Relaxed structures: I-42m Cu2CdSiTe4(001) on Pm-3m BaSnO3(100)

1 cell of Cu2CdSiTe4(001) on 2 of BaSnO3(100), with [100] along [011]; the film is strained by −4.7% and −4.7% in the plane and +6.2% along its normal. The learned potential PET-MAD placed the film on the substrate, for up to three pairs of terminations. DFT then relaxed up to 6 Å on each side of the interface, with the rest of the substrate held and the rest of the film rigid, and the same atoms of each slab alone.

The interface (10 Ba, 4 Cd, 8 Cu, 30 O, 4 Si, 10 Sn and 16 Te atoms), relaxed in r2SCAN+rVV10:
82
Lattice="4.1233 4.1233 0 -4.1233 4.1233 0 0 0 57.6" pbc="T T F"
O 2.059 2.06 6.886
O 2.059 6.183 6.886
Ba -4.122 4.122 7.01
Ba 0.001 4.122 7.01
O 0 2.06 8.947
O -2.061 4.122 8.947
O 2.062 4.122 8.947
Sn -2.063 6.183 8.925
O 0 6.183 8.947
Sn 2.061 6.183 8.925
O -2.063 2.062 10.996
O 2.061 2.062 10.996
Ba -0.003 4.12 11.025
Ba 4.121 4.12 11.025
Sn -2.062 2.062 13.059
O 0 2.062 13.059
Sn 2.062 2.062 13.059
O -2.062 4.123 13.059
O 2.062 4.123 13.059
O 0 6.185 13.059
Ba 0 0 15.121
O -2.062 2.062 15.121
O 2.062 2.062 15.121
Ba 0 4.123 15.121
Sn -2.062 2.062 17.183
O 0 2.062 17.183
Sn 2.062 2.062 17.183
O -2.062 4.123 17.183
O 2.062 4.123 17.183
O 0 6.185 17.183
Ba 0 0 19.244
O -2.062 2.062 19.244
O 2.062 2.062 19.244
Ba 0 4.123 19.244
Sn -2.057 2.057 21.298
O 0.002 2.063 21.282
Sn 2.062 2.065 21.303
O -2.062 4.122 21.346
O 2.067 4.123 21.269
O 0.003 6.181 21.315
O 2.031 2.14 23.361
Ba 0.016 4.12 23.389
Ba 4.117 4.124 23.392
O 2.099 6.104 23.36
O -2.048 4.126 25.295
O 0.007 6.171 25.292
O 0.003 2.05 25.416
Sn -2.056 2.116 25.377
Sn -2.049 6.133 25.396
O 2.064 4.081 25.564
Cu 1.906 4.649 27.417
Te 1.927 2.352 28.544
Te -2.516 2.679 28.582
Cd -0.313 2.227 30.178
Si -0.283 6.386 30.205
Te 3.835 4.173 31.868
Te -0.273 4.466 31.852
Cu -2.343 4.355 33.312
Cu 1.78 4.351 33.311
Te -2.179 2.289 34.771
Te 1.635 2.293 34.777
Si -0.274 2.288 36.44
Cd -0.27 6.409 36.44
Te -0.28 0.377 38.104
Te -0.282 4.195 38.105
Cu -2.343 4.351 39.569
Cu 1.78 4.355 39.57
Te 1.944 2.289 41.029
Te 1.635 6.416 41.035
Cd -0.27 2.286 42.698
Si -0.274 6.411 42.698
Te 3.841 4.195 44.363
Te -0.28 4.5 44.362
Cu -2.343 4.355 45.828
Cu 1.78 4.351 45.827
Te -2.215 2.307 47.283
Te 1.665 2.276 47.288
Si -0.275 2.288 48.908
Cd -0.273 6.415 49.052
Te 0.04 4.112 50.622
Te 3.536 4.589 50.628
Cu -2.336 4.35 50.663

The strained slab of I-42m Cu2CdSiTe4(001) alone (4 Cd, 8 Cu, 4 Si and 16 Te atoms), relaxed in r2SCAN+rVV10:
32
Lattice="4.1233 4.1233 0 -4.1233 4.1233 0 0 0 35.84" pbc="T T F"
Cu 1.801 4.34 6.815
Te -2.539 2.587 6.854
Te -2.09 6.094 6.856
Cd -0.253 2.279 8.46
Si -0.252 6.402 8.583
Te 3.851 4.216 10.209
Te -0.239 4.465 10.209
Cu -2.318 4.341 11.665
Cu 1.805 4.336 11.664
Te -2.154 2.275 13.124
Te 1.66 2.279 13.13
Si -0.249 2.273 14.793
Cd -0.244 6.395 14.793
Te -0.255 0.363 16.457
Te -0.257 4.181 16.459
Cu -2.318 4.336 17.922
Cu 1.806 4.341 17.923
Te 1.969 2.275 19.382
Te 1.66 6.402 19.388
Cd -0.244 2.272 21.051
Si -0.249 6.397 21.051
Te 3.867 4.181 22.716
Te -0.255 4.486 22.715
Cu -2.318 4.341 24.181
Cu 1.805 4.336 24.18
Te -2.189 2.292 25.636
Te 1.691 2.262 25.641
Si -0.25 2.274 27.261
Cd -0.248 6.4 27.405
Te 0.065 4.098 28.975
Cu -2.311 4.335 29.016
Te 3.561 4.574 28.981

The interface (10 Ba, 4 Cd, 8 Cu, 30 O, 4 Si, 10 Sn and 16 Te atoms), relaxed in r2SCAN+rVV10:
82
Lattice="4.1233 4.1233 0 -4.1233 4.1233 0 0 0 57.6" pbc="T T F"
O -0.001 2.059 6.916
Sn 2.06 2.06 6.935
O -2.059 4.122 6.916
O 2.064 4.122 6.916
O -0.001 6.182 6.916
Sn 2.06 6.184 6.935
Ba -0.002 4.12 8.907
Ba -0.002 8.243 8.907
O -2.062 6.184 8.961
O 2.062 6.184 8.961
O 0.001 2.061 11.017
O -2.059 4.122 11.018
O 2.064 4.122 11.018
Sn -2.061 6.183 11.023
O 0.001 6.184 11.017
Sn 2.062 6.183 11.023
Ba 0 0 13.077
O -2.062 2.062 13.077
O 2.062 2.062 13.077
Ba 0 4.123 13.077
Sn -2.062 2.062 15.139
O 0 2.062 15.139
Sn 2.062 2.062 15.139
O -2.062 4.123 15.139
O 2.062 4.123 15.139
O 0 6.185 15.139
Ba 0 0 17.201
O -2.062 2.062 17.201
O 2.062 2.062 17.201
Ba 0 4.123 17.201
Sn -2.062 2.062 19.262
O 0 2.062 19.262
Sn 2.062 2.062 19.262
O -2.062 4.123 19.262
O 2.062 4.123 19.262
O 0 6.185 19.262
Ba 0 0 21.303
O -2.061 2.061 21.31
O 2.062 2.062 21.335
Ba 0 4.123 21.302
Sn -2.061 2.062 23.373
O -0.016 2.055 23.387
Sn 2.062 2.062 23.402
O -2.045 4.108 23.377
O 2.047 4.139 23.379
O 0.017 6.192 23.386
Ba -0.002 4.125 25.345
Ba -4.122 4.123 25.354
O -2.059 6.182 25.402
O -2.062 2.064 25.47
Cu 2.066 6.18 27.39
Te 2.272 3.957 28.556
Te -2.256 4.281 28.556
Cd 0.008 4.119 30.161
Si -4.115 4.12 30.254
Te 0.003 1.928 31.88
Te 0.01 6.311 31.879
Cu -2.057 2.056 33.331
Cu -2.056 6.184 33.332
Te -1.893 4.118 34.792
Te 1.922 4.122 34.798
Cd -4.106 4.115 36.46
Si 0.012 4.117 36.461
Te 0.006 2.206 38.124
Te 0.005 6.024 38.126
Cu -2.056 2.061 39.59
Cu -2.057 6.18 39.589
Te 2.231 4.118 41.05
Te -2.201 4.122 41.055
Si -4.111 4.117 42.719
Cd 0.017 4.115 42.718
Te 0.005 1.901 44.384
Te 0.006 6.33 44.382
Cu -2.057 2.056 45.847
Cu -2.056 6.184 45.848
Te -1.928 4.136 47.304
Te 1.952 4.106 47.308
Si 0.011 4.117 48.928
Cd -4.11 4.121 49.072
Te -0.301 2.295 50.649
Te 0.327 5.941 50.642
Cu -2.049 6.179 50.684
